Relaxed surfaces of Co2HfGe (Fm-3m)

Miller indices refer to the conventional cell with roughly a = 6.0 Å. A slab's termination, or an adsorbate's site, needn't be the most stable one. Unless it was free, the lattice is the bulk crystal's, which may come from another functional.

A (110) slab (10 Co, 5 Ge and 5 Hf atoms, net moment 8.7 μB), relaxed in r2SCAN:
20
Lattice="4.2406 0 0 0 5.9971 0 0 0 23.4812" pbc="T T F"
Hf 0 0 7.417
Ge 0 2.999 7.506
Co 2.12 1.597 7.597
Co 2.12 4.4 7.597
Ge 2.12 0 9.557
Co 0 1.443 9.579
Co 0 4.554 9.579
Hf 2.12 2.999 9.662
Hf 0 0 11.741
Co 2.12 1.465 11.741
Ge 0 2.999 11.741
Co 2.12 4.532 11.741
Hf 2.12 2.999 13.819
Ge 2.12 0 13.924
Co 0 1.443 13.902
Co 0 4.554 13.902
Co 2.12 1.597 15.884
Co 2.12 4.4 15.884
Ge 0 2.999 15.976
Hf 0 0 16.064

A (331) slab (32 Co, 16 Ge and 16 Hf atoms, net moment 31.3 μB), relaxed in r2SCAN with the first 22 atoms held:
64
Lattice="8.4812 0 0 2.1203 9.2421 0 0 0 26.0066" pbc="T T F"
Co 2.12 5.351 11.284
Co 6.361 5.351 11.284
Ge 4.241 3.891 11.627
Ge 8.481 3.891 11.627
Co 2.12 2.432 11.971
Co 6.361 2.432 11.971
Hf 4.241 0.973 12.315
Hf 8.481 0.973 12.315
Co 4.241 8.756 12.659
Co 8.481 8.756 12.659
Ge 2.12 7.296 13.003
Ge 6.361 7.296 13.003
Co 4.241 5.837 13.347
Co 8.481 5.837 13.347
Hf 2.12 4.378 13.691
Hf 6.361 4.378 13.691
Co 4.241 2.919 14.035
Co 8.481 2.919 14.035
Ge 2.12 1.459 14.379
Ge 6.361 1.459 14.379
Co 0 0 14.723
Co 4.241 0 14.723
Ge 4.238 2.756 7.685
Co 2.233 1.355 7.996
Co 6.245 1.384 8.005
Hf 2.105 9.118 8.172
Hf 6.376 9.09 8.173
Co 4.228 7.673 8.628
Co 8.489 7.65 8.673
Ge 2.125 6.314 8.884
Ge 6.356 6.304 8.878
Co 4.24 4.913 9.195
Co 8.485 5.057 9.296
Hf 2.084 3.443 9.478
Hf 6.397 3.452 9.479
Co 8.48 1.864 9.806
Co 4.239 1.863 9.967
Ge 2.122 0.469 10.258
Ge 6.357 0.47 10.257
Co 2.128 8.299 10.569
Co 6.351 8.278 10.598
Hf 4.239 6.8 10.96
Hf 8.482 6.823 10.992
Hf 4.242 7.792 15.046
Hf 8.481 7.77 15.014
Co 2.13 6.315 15.409
Co 6.353 6.294 15.438
Ge 4.239 4.882 15.748
Ge 8.485 4.881 15.75
Co 2.121 3.488 16.039
Co 6.362 3.486 16.2
Hf 4.277 1.907 16.529
Hf 8.445 1.899 16.527
Co 6.357 0.294 16.71
Co 2.121 0.437 16.812
Ge 2.125 8.289 17.128
Ge 6.357 8.279 17.123
Co 8.473 6.943 17.334
Co 4.253 6.92 17.378
Hf 2.105 5.503 17.834
Hf 6.376 5.475 17.834
Co 4.128 3.995 18.01
Co 8.597 3.967 18.001
Ge 2.122 2.595 18.322

A (111) slab (12 Co, 6 Ge and 6 Hf atoms, net moment 12.4 μB), relaxed in r2SCAN:
24
Lattice="4.2406 0 0 0 7.3449 0 0 0 25.3873" pbc="T T F"
Ge 0 2.437 7.703
Co 2.12 1.335 8.45
Co 0 4.776 8.461
Hf 2.12 3.716 9.222
Hf 0 7.34 9.162
Co 2.12 6.165 10.048
Co 0 2.437 10.185
Ge 2.12 1.221 10.955
Ge 0 4.908 10.964
Co 2.12 3.676 11.821
Co 0 7.338 11.774
Hf 0 2.448 12.694
Hf 2.12 6.121 12.694
Co 2.12 1.221 13.566
Co 0 4.904 13.614
Ge 2.12 3.676 14.433
Ge 0 7.333 14.423
Co 0 2.459 15.202
Co 2.12 6.077 15.339
Hf 2.12 1.181 16.165
Hf 0 4.901 16.226
Co 0 0.121 16.926
Co 2.12 3.561 16.938
Ge 0 2.459 17.684

A (210) slab (32 Co, 16 Ge and 16 Hf atoms, net moment 32.3 μB), relaxed in r2SCAN:
64
Lattice="5.9971 0 0 0 13.4099 0 0 0 25.7279" pbc="T T F"
Co 1.532 1.931 7.695
Co 4.465 1.931 7.695
Ge 2.999 0.012 8.177
Hf 2.999 6.79 8.238
Hf 0 13.368 8.155
Ge 0 6.639 8.293
Co 1.494 4.708 8.822
Co 4.504 4.708 8.822
Co 1.62 11.444 8.896
Co 4.377 11.444 8.896
Hf 0 9.36 9.323
Ge 0 2.687 9.438
Hf 2.999 2.683 9.539
Ge 2.999 9.412 9.49
Co 1.451 0.638 10.195
Co 4.546 0.638 10.195
Co 1.534 7.372 10.185
Co 4.463 7.372 10.185
Ge 0 12.036 10.795
Hf 0 5.339 10.865
Ge 2.999 5.349 10.86
Hf 2.999 12.074 10.887
Co 1.443 10.014 11.42
Co 4.554 10.014 11.42
Co 1.493 3.355 11.543
Co 4.504 3.355 11.543
Hf 0 1.337 12.189
Ge 2.999 1.338 12.191
Ge 0 8.047 12.192
Hf 2.999 8.073 12.231
Co 1.517 6.054 12.845
Co 4.48 6.054 12.845
Co 1.482 12.72 12.883
Co 4.515 12.72 12.883
Ge 0 4.026 13.537
Hf 2.999 4.027 13.539
Hf 0 10.701 13.497
Ge 2.999 10.727 13.536
Co 1.506 2.009 14.185
Co 4.491 2.009 14.185
Co 1.555 8.76 14.308
Co 4.442 8.76 14.308
Hf 0 6.699 14.841
Ge 0 0.015 14.868
Hf 2.999 0.025 14.863
Ge 2.999 6.738 14.933
Co 1.548 4.725 15.533
Co 4.449 4.725 15.533
Co 1.464 11.402 15.543
Co 4.533 11.402 15.543
Hf 0 2.681 16.189
Ge 0 9.362 16.238
Ge 2.999 2.677 16.289
Hf 2.999 9.414 16.405
Co 1.378 7.33 16.832
Co 4.619 7.33 16.832
Co 1.505 0.655 16.906
Co 4.492 0.655 16.906
Ge 2.999 12.135 17.435
Hf 0 11.984 17.49
Ge 0 5.352 17.551
Hf 2.999 5.406 17.573
Co 1.467 3.433 18.033
Co 4.53 3.433 18.033
